Relaxed structures from a DFT study of the Σ5 (210)[001] symmetric tilt grain boundary in C11b WSi2

They can include metastable forms and reference structures, such as a clean host or a free molecule. Learned potentials proposed many of the starting structures, and made any amorphous part.

One form of the boundary (72 Si and 36 W atoms), relaxed in r2SCAN:
108
Lattice="7.8037 0 0 0 7.1813 0 0 0 26.1962" pbc="T T T"
Si 0.386 0.722 0.462
W 2.997 0.723 0.469
Si 5.607 0.722 0.472
Si 1.705 2.869 1.194
Si 4.288 2.868 1.204
W 6.899 2.868 1.198
Si 0.385 5.028 1.907
W 2.994 5.028 1.904
Si 5.607 5.026 1.908
Si 1.699 0.007 2.619
W 6.903 0 2.618
Si 4.294 7.179 2.613
W 3.005 2.145 3.343
Si 0.388 2.146 3.374
Si 5.6 2.143 3.391
Si 1.687 4.285 4.036
W 6.895 4.296 4.039
Si 4.305 4.286 4.056
W 2.996 6.434 4.729
Si 0.385 6.469 4.791
Si 5.608 6.479 4.794
Si 4.273 1.317 5.533
Si 1.701 1.361 5.529
W 6.908 1.411 5.473
W 2.982 3.618 6.122
Si 0.4 3.644 6.191
Si 5.599 3.702 6.225
Si 1.65 5.696 6.808
Si 4.339 5.73 6.816
W 6.892 5.691 6.866
W 4.813 2.1 7.899
Si 7.367 2.14 7.948
Si 2.252 2.105 7.957
Si 6.106 0.111 8.54
W 0.92 0.027 8.643
Si 3.502 0.054 8.574
Si 7.433 4.907 9.232
Si 2.2 4.952 9.235
W 4.797 5.002 9.291
W 0.905 2.844 10.035
Si 3.516 2.878 9.973
Si 6.098 2.888 9.97
Si 2.215 0.695 10.729
W 4.811 0.705 10.726
Si 7.401 0.695 10.708
W 0.897 5.735 11.421
Si 3.514 5.737 11.39
Si 6.105 5.733 11.374
Si 2.203 3.597 12.146
W 4.803 3.591 12.147
Si 7.411 3.588 12.152
W 0.908 1.437 12.861
Si 3.517 1.438 12.858
Si 6.098 1.436 12.857
Si 2.197 6.459 13.57
W 4.806 6.459 13.567
Si 7.418 6.459 13.56
W 0.905 4.313 14.296
Si 3.516 4.313 14.302
Si 6.099 4.313 14.293
Si 2.196 2.155 15.006
W 4.81 2.153 15.002
Si 7.419 2.153 15.005
W 0.901 0 15.716
Si 3.509 0.003 15.711
Si 6.104 7.175 15.717
W 4.799 5.037 16.441
Si 2.203 5.039 16.489
Si 7.416 5.035 16.473
W 0.909 2.885 17.137
Si 6.117 2.896 17.134
Si 3.499 2.895 17.154
W 4.807 0.747 17.827
Si 2.196 0.703 17.892
Si 7.418 0.713 17.889
W 0.896 5.77 18.572
Si 6.102 5.82 18.627
Si 3.531 5.865 18.631
W 4.821 3.563 19.22
Si 2.205 3.48 19.323
Si 7.404 3.537 19.289
Si 3.465 1.451 19.914
Si 6.154 1.485 19.906
W 0.911 1.49 19.964
Si 0.437 5.042 21.047
W 2.99 5.081 20.997
Si 5.551 5.076 21.055
Si 1.697 7.07 21.638
Si 4.302 7.128 21.672
W 6.884 7.154 21.741
Si 5.603 2.229 22.334
Si 0.371 2.274 22.33
W 3.006 2.179 22.389
Si 1.706 4.293 23.069
Si 4.287 4.303 23.072
W 6.898 4.338 23.134
Si 0.403 6.486 23.807
W 2.993 6.476 23.824
Si 5.589 6.487 23.827
Si 1.699 1.448 24.472
Si 4.289 1.445 24.488
W 6.907 1.446 24.52
W 3.001 3.591 25.245
Si 5.601 3.584 25.244
Si 0.393 3.593 25.25
Si 1.706 5.746 25.955
Si 4.287 5.744 25.956
W 6.896 5.744 25.959

One form of the boundary (68 Si and 34 W atoms), relaxed in r2SCAN:
102
Lattice="7.8037 0 0 0 7.1813 0 0 0 25.3812" pbc="T T T"
Si 1.3 4.684 0.064
W 3.902 4.679 0.067
Si 6.504 4.684 0.064
Si 2.619 6.83 0.749
Si 5.185 6.83 0.749
W 0 6.828 0.753
Si 1.295 1.801 1.489
W 3.902 1.801 1.489
Si 6.509 1.801 1.489
W 0 3.956 2.226
Si 2.619 3.954 2.23
Si 5.185 3.954 2.23
Si 1.3 6.1 2.914
W 3.902 6.106 2.913
Si 6.504 6.1 2.914
W 0 1.075 3.6
Si 2.615 1.081 3.636
Si 5.189 1.081 3.636
Si 1.311 3.207 4.373
W 3.902 3.221 4.383
Si 6.492 3.207 4.373
W 0 5.349 5.047
Si 2.616 5.39 5.157
Si 5.187 5.39 5.157
Si 1.276 0.315 5.682
Si 6.528 0.315 5.682
W 3.902 0.377 5.72
W 0 2.4 6.461
Si 2.604 2.482 6.644
Si 5.2 2.482 6.644
Si 1.231 4.673 7.25
Si 6.573 4.673 7.25
W 3.902 4.62 7.27
W 3.902 1.01 8.39
Si 1.23 1.071 8.418
Si 6.573 1.071 8.418
Si 2.602 6.06 9.032
Si 5.201 6.06 9.032
W 0 5.985 9.212
Si 1.276 3.895 9.986
Si 6.528 3.895 9.986
W 3.902 3.955 9.951
Si 2.617 1.787 10.509
Si 5.187 1.787 10.509
W 0 1.748 10.621
Si 1.312 6.787 11.298
W 3.902 6.8 11.287
Si 6.492 6.787 11.298
Si 2.615 4.658 12.033
Si 5.189 4.658 12.033
W 0 4.653 12.069
Si 1.3 2.497 12.755
W 3.902 2.502 12.758
Si 6.504 2.497 12.755
W 0 0.353 13.444
Si 2.619 0.351 13.44
Si 5.185 0.351 13.44
Si 1.295 5.38 14.18
W 3.902 5.38 14.18
Si 6.509 5.38 14.18
W 0 3.226 14.916
Si 2.619 3.227 14.921
Si 5.185 3.227 14.921
Si 1.3 1.082 15.605
W 3.902 1.076 15.604
Si 6.504 1.082 15.605
W 0 6.107 16.291
Si 2.615 6.101 16.326
Si 5.189 6.101 16.326
Si 1.311 3.975 17.063
W 3.902 3.961 17.074
Si 6.492 3.975 17.063
W 0 1.832 17.737
Si 2.616 1.792 17.848
Si 5.187 1.792 17.848
W 3.902 6.804 18.411
Si 1.276 6.866 18.373
Si 6.528 6.866 18.373
W 0 4.781 19.152
Si 2.604 4.699 19.335
Si 5.2 4.699 19.335
Si 1.231 2.509 19.94
Si 6.573 2.509 19.94
W 3.902 2.561 19.961
Si 1.23 6.11 21.108
Si 6.573 6.11 21.108
W 3.902 6.172 21.081
Si 2.602 1.122 21.722
Si 5.201 1.122 21.722
W 0 1.196 21.903
W 3.902 3.226 22.642
Si 1.276 3.286 22.676
Si 6.528 3.286 22.676
Si 2.617 5.394 23.2
Si 5.187 5.394 23.2
W 0 5.434 23.312
Si 1.312 0.395 23.989
W 3.902 0.381 23.977
Si 6.492 0.395 23.989
Si 2.615 2.523 24.724
Si 5.189 2.523 24.724
W 0 2.528 24.759

One form of the boundary (136 Si and 68 W atoms), relaxed in r2SCAN:
204
Lattice="15.6075 0 0 0 7.1813 0 0 0 25.047" pbc="T T T"
W 12.759 5.476 0.022
Si 15.37 5.484 0.006
Si 11.463 0.44 0.73
Si 14.048 0.444 0.738
W 1.059 0.455 0.708
Si 3.668 0.452 0.679
Si 6.251 0.45 0.684
W 8.858 0.454 0.71
Si 2.349 2.613 1.402
W 4.962 2.613 1.382
Si 7.57 2.61 1.4
Si 10.159 2.596 1.424
W 12.766 2.595 1.441
Si 15.369 2.606 1.438
W 1.054 4.757 2.144
Si 3.645 4.768 2.136
Si 6.259 4.768 2.118
W 8.867 4.752 2.146
Si 11.458 4.753 2.211
Si 14.049 4.761 2.18
W 4.957 6.914 2.797
Si 2.364 6.888 2.873
Si 7.558 6.883 2.866
Si 10.159 6.877 2.905
W 12.755 6.9 2.87
Si 15.359 6.891 2.88
W 8.866 1.849 3.525
W 1.059 1.865 3.536
Si 3.679 1.91 3.491
Si 6.288 1.903 3.529
Si 11.474 1.888 3.611
Si 14.046 1.894 3.63
W 4.934 4.064 4.177
Si 7.546 3.995 4.292
W 12.747 4.039 4.279
Si 15.368 3.992 4.306
Si 10.134 3.898 4.353
Si 2.332 3.953 4.356
W 1.062 6.233 5.012
Si 3.697 6.249 5.034
Si 6.248 6.194 4.992
W 8.843 6.167 5.022
Si 14.047 6.228 5.05
Si 11.445 6.276 5.126
W 4.99 1.156 5.524
Si 2.463 1.27 5.538
Si 7.537 1.12 5.617
Si 15.333 1.14 5.635
W 12.756 1.093 5.701
Si 10.203 1.199 5.658
Si 5.117 3.655 6.573
Si 8.017 4.542 6.835
W 10.664 4.549 6.758
Si 13.248 4.483 6.785
Si 0.266 4.637 6.821
W 2.856 4.592 6.82
Si 2.34 6.923 7.385
Si 9.326 2.512 7.492
Si 11.953 2.547 7.491
Si 1.473 2.662 7.499
W 6.821 2.383 7.643
W 14.617 2.457 7.617
W 3.776 1.787 7.749
Si 5.632 0.081 7.927
W 10.627 0.238 8.13
Si 13.269 0.183 8.096
Si 0.135 0.192 8.174
Si 8.049 0.202 8.201
Si 11.946 5.308 8.838
Si 4.184 5.215 8.878
Si 9.352 5.289 8.862
W 14.54 5.288 8.944
Si 1.531 5.249 9.008
W 6.762 5.289 9.012
Si 5.429 3.116 9.618
W 10.675 3.121 9.627
Si 0.242 3.136 9.703
Si 8.069 3.135 9.686
Si 13.247 3.134 9.653
W 2.8 3.161 9.759
Si 4.11 0.89 10.245
Si 9.364 0.973 10.301
Si 11.95 0.967 10.285
W 14.576 0.964 10.347
Si 1.581 0.971 10.43
W 6.752 0.976 10.383
W 10.656 6.012 11.044
Si 0.234 6.011 11.103
W 2.84 5.992 11.112
Si 5.438 6.028 11.084
Si 8.04 6.008 11.057
Si 13.251 6.011 11.073
Si 4.155 3.843 11.823
W 6.749 3.85 11.807
Si 9.363 3.856 11.782
Si 11.94 3.852 11.774
W 14.544 3.859 11.805
Si 1.543 3.857 11.856
Si 0.238 1.697 12.529
W 2.849 1.705 12.546
Si 5.45 1.696 12.498
Si 8.038 1.695 12.492
W 10.658 1.697 12.476
Si 13.264 1.696 12.504
W 6.749 6.727 13.234
Si 9.356 6.731 13.208
Si 11.939 6.729 13.203
W 14.548 6.727 13.231
Si 1.56 6.738 13.261
Si 4.145 6.742 13.253
Si 5.448 4.585 13.947
Si 8.037 4.571 13.923
W 10.645 4.568 13.905
Si 13.258 4.568 13.925
Si 0.239 4.575 13.962
W 2.841 4.586 13.964
Si 9.349 2.413 14.642
Si 1.558 2.421 14.704
Si 4.15 2.429 14.735
W 6.741 2.429 14.67
Si 11.962 2.413 14.66
W 14.553 2.424 14.667
W 10.65 0.267 15.321
Si 0.249 0.29 15.403
W 2.853 0.281 15.393
Si 5.448 0.304 15.429
Si 8.05 0.298 15.39
Si 13.243 0.293 15.397
W 6.741 5.332 16.049
Si 11.929 5.272 16.015
Si 4.133 5.293 16.134
Si 9.319 5.278 16.052
W 14.549 5.316 16.059
Si 1.562 5.287 16.154
W 10.673 3.118 16.701
W 2.86 3.142 16.803
Si 0.239 3.189 16.83
Si 8.061 3.187 16.816
Si 13.276 3.228 16.88
Si 5.474 3.284 16.876
W 14.546 0.948 17.536
W 6.765 1.014 17.545
Si 9.36 0.987 17.515
Si 4.163 0.906 17.65
Si 11.91 0.933 17.557
Si 1.56 0.954 17.573
W 10.617 6.026 18.048
Si 13.144 5.911 18.061
Si 8.07 6.061 18.141
Si 0.275 6.042 18.158
Si 5.405 5.982 18.181
W 2.852 6.088 18.224
Si 10.49 3.527 19.096
Si 15.341 2.544 19.344
W 4.944 2.633 19.282
W 12.751 2.59 19.344
Si 2.359 2.699 19.309
Si 7.591 2.64 19.359
Si 13.267 0.258 19.909
Si 14.135 4.519 20.022
Si 3.655 4.634 20.014
Si 6.281 4.669 20.016
W 0.99 4.724 20.14
W 8.786 4.798 20.166
W 11.831 5.395 20.273
Si 9.975 7.1 20.45
Si 2.339 6.998 20.619
W 4.981 6.944 20.654
Si 7.559 6.98 20.724
Si 15.473 6.989 20.698
Si 3.661 1.874 21.361
Si 6.256 1.892 21.385
Si 11.424 1.966 21.401
W 1.068 1.893 21.468
W 8.846 1.892 21.535
Si 14.077 1.932 21.532
Si 10.179 4.065 22.141
Si 2.36 4.048 22.176
Si 7.538 4.046 22.21
Si 15.365 4.045 22.226
W 4.932 4.06 22.151
W 12.807 4.02 22.282
Si 3.658 6.214 22.808
Si 6.243 6.208 22.825
Si 11.498 6.291 22.769
W 1.032 6.217 22.87
W 8.855 6.205 22.906
Si 14.026 6.211 22.953
Si 2.356 1.171 23.597
W 4.952 1.17 23.568
Si 7.567 1.173 23.581
Si 10.169 1.154 23.607
W 12.768 1.189 23.635
Si 15.373 1.17 23.627
W 1.063 3.322 24.328
Si 3.668 3.329 24.298
Si 6.244 3.325 24.305
W 8.859 3.331 24.331
Si 11.452 3.338 24.347
Si 14.064 3.325 24.379
Si 2.343 5.485 25.027
W 4.95 5.484 25
Si 7.57 5.486 25.015
Si 10.157 5.485 25.021

One form of the boundary (68 Si and 34 W atoms), relaxed in r2SCAN:
102
Lattice="7.8037 0 0 0 7.1813 0 0 0 25.0409" pbc="T T T"
Si 2.229 5.307 0.006
Si 7.438 5.295 0.044
Si 6.145 0.25 0.676
W 0.949 0.277 0.685
Si 3.548 0.277 0.673
W 4.837 2.417 1.346
Si 2.247 2.449 1.414
Si 7.46 2.471 1.386
Si 3.605 4.588 2.132
W 0.956 4.571 2.223
Si 6.087 4.432 2.618
Si 2.276 6.738 2.841
W 4.857 6.786 2.823
Si 7.459 6.753 2.81
Si 6.194 1.754 3.408
W 0.975 1.685 3.512
Si 3.529 1.74 3.515
Si 1.81 3.756 4.555
W 6.889 3.607 4.899
W 0.999 6.12 4.912
Si 6.26 6.127 4.895
Si 4.365 3.47 5.033
Si 3.599 6.23 4.983
Si 2.333 0.936 5.709
Si 7.465 1.028 5.663
W 4.931 1.073 5.674
W 2.923 4.689 6.777
Si 0.367 4.718 6.89
Si 5.569 4.759 6.855
Si 1.642 2.629 7.511
Si 4.266 2.664 7.476
W 6.875 2.579 7.585
Si 5.583 0.323 8.099
Si 0.339 0.376 8.188
W 2.967 0.43 8.207
Si 1.673 5.47 8.9
Si 4.246 5.48 8.889
W 6.862 5.437 8.965
W 2.968 3.3 9.628
Si 5.559 3.281 9.642
Si 0.365 3.276 9.67
Si 1.667 1.143 10.325
Si 4.257 1.146 10.323
W 6.86 1.143 10.374
Si 0.355 6.182 11.075
W 2.956 6.165 11.056
Si 5.56 6.178 11.066
Si 1.67 4.004 11.797
Si 4.257 4.015 11.768
W 6.863 4.021 11.789
W 2.978 1.861 12.458
Si 5.575 1.874 12.526
Si 0.366 1.887 12.564
Si 1.658 6.931 13.197
Si 4.256 6.905 13.194
W 6.855 6.904 13.206
Si 0.344 4.711 13.906
Si 5.557 4.732 13.934
W 2.966 4.764 13.867
Si 4.198 2.593 14.652
W 6.848 2.61 14.744
Si 1.717 2.75 15.138
Si 0.345 0.428 15.331
W 2.947 0.395 15.343
Si 5.527 0.443 15.361
Si 1.609 5.427 15.928
Si 4.274 5.441 16.035
W 6.829 5.496 16.033
Si 5.993 3.426 17.076
Si 1.543 1.055 17.415
W 6.805 1.061 17.433
W 0.915 3.574 17.419
Si 4.204 0.951 17.503
Si 3.439 3.711 17.554
W 2.873 6.108 18.195
Si 0.339 6.153 18.183
Si 5.47 6.245 18.23
W 4.881 2.492 19.297
Si 2.235 2.422 19.376
Si 7.436 2.464 19.411
Si 3.538 4.517 19.997
Si 6.162 4.552 20.031
W 0.929 4.603 20.105
Si 2.221 6.858 20.619
W 4.836 6.752 20.727
Si 7.465 6.805 20.708
Si 3.558 1.701 21.41
Si 6.131 1.711 21.421
W 0.941 1.745 21.485
W 4.836 3.882 22.148
Si 2.244 3.901 22.163
Si 7.439 3.905 22.191
Si 3.547 6.036 22.843
Si 6.137 6.038 22.845
W 0.944 6.038 22.895
Si 2.244 1.004 23.587
W 4.848 1.016 23.576
Si 7.449 0.999 23.595
W 0.94 3.16 24.31
Si 3.547 3.167 24.288
Si 6.134 3.177 24.318
W 4.826 5.321 24.979

The cleaved cell (72 Si and 36 W atoms), relaxed in r2SCAN:
108
Lattice="7.8037 0 0 0 7.1813 0 0 0 39.1962" pbc="T T F"
Si 2.257 1.998 6.943
Si 7.343 2 6.946
W 4.8 2.085 7.108
Si 3.528 7.15 7.718
Si 6.073 7.151 7.719
W 0.897 0.017 7.82
Si 2.164 5.03 8.34
Si 7.434 5.03 8.341
W 4.8 5.022 8.464
Si 3.48 2.879 9.037
Si 6.117 2.879 9.04
W 0.898 2.868 9.105
Si 2.203 0.717 9.819
Si 7.396 0.717 9.82
W 4.799 0.729 9.888
Si 3.507 5.743 10.511
Si 6.091 5.742 10.508
W 0.898 5.744 10.573
Si 2.193 3.599 11.236
Si 7.406 3.599 11.236
W 4.799 3.588 11.26
W 0.898 1.449 11.981
Si 3.5 1.448 11.975
Si 6.096 1.448 11.978
Si 2.192 6.467 12.686
W 4.799 6.467 12.705
Si 7.405 6.468 12.685
W 0.898 4.318 13.423
Si 3.506 4.319 13.411
Si 6.095 4.317 13.399
Si 2.19 2.164 14.119
W 4.802 2.163 14.124
Si 7.412 2.163 14.116
W 0.893 0.01 14.84
Si 3.499 0.011 14.83
Si 6.097 0.002 14.836
Si 2.195 5.046 15.599
W 4.789 5.044 15.566
Si 7.408 5.042 15.587
Si 6.108 2.904 16.249
W 0.903 2.895 16.262
Si 3.492 2.904 16.274
Si 2.186 0.711 17.009
Si 7.411 0.723 17.006
W 4.799 0.756 16.951
W 0.882 5.775 17.7
Si 6.093 5.824 17.736
Si 3.52 5.875 17.746
W 4.812 3.571 18.347
Si 2.197 3.488 18.441
Si 7.397 3.543 18.405
Si 3.456 1.449 19.029
Si 6.15 1.494 19.023
W 0.908 1.499 19.085
W 2.996 5.09 20.111
Si 0.448 5.04 20.167
Si 5.558 5.084 20.173
Si 1.706 7.079 20.755
Si 4.311 7.133 20.791
W 6.895 7.162 20.849
W 3.022 2.184 21.497
Si 5.615 2.234 21.46
Si 0.383 2.284 21.45
Si 1.717 4.302 22.187
Si 4.296 4.314 22.19
W 6.909 4.346 22.246
Si 0.412 6.495 22.923
W 3.001 6.486 22.934
Si 5.599 6.495 22.947
Si 1.708 1.456 23.597
Si 4.299 1.452 23.61
W 6.918 1.453 23.63
Si 0.404 3.602 24.366
W 3.011 3.601 24.356
Si 5.611 3.592 24.361
Si 1.714 5.755 25.077
Si 4.296 5.754 25.08
W 6.906 5.754 25.072
Si 0.398 0.728 25.786
W 3.006 0.728 25.773
Si 5.613 0.726 25.797
Si 1.711 2.877 26.51
Si 4.302 2.877 26.511
W 6.909 2.877 26.491
Si 0.404 5.039 27.221
W 3.006 5.039 27.215
Si 5.611 5.038 27.218
W 6.908 7.179 27.936
Si 1.71 0.009 27.96
Si 4.301 0.008 27.96
W 3.006 2.153 28.623
Si 0.396 2.152 28.686
Si 5.616 2.151 28.688
W 6.908 4.32 29.308
Si 1.701 4.307 29.378
Si 4.311 4.307 29.376
W 3.006 6.458 30.092
Si 0.423 6.47 30.159
Si 5.591 6.47 30.156
W 6.907 1.431 30.732
Si 1.739 1.44 30.856
Si 4.273 1.44 30.855
W 3.006 3.607 31.376
Si 0.376 3.559 31.478
Si 5.635 3.56 31.478
W 6.907 5.676 32.089
Si 4.365 5.591 32.25
Si 1.647 5.588 32.253
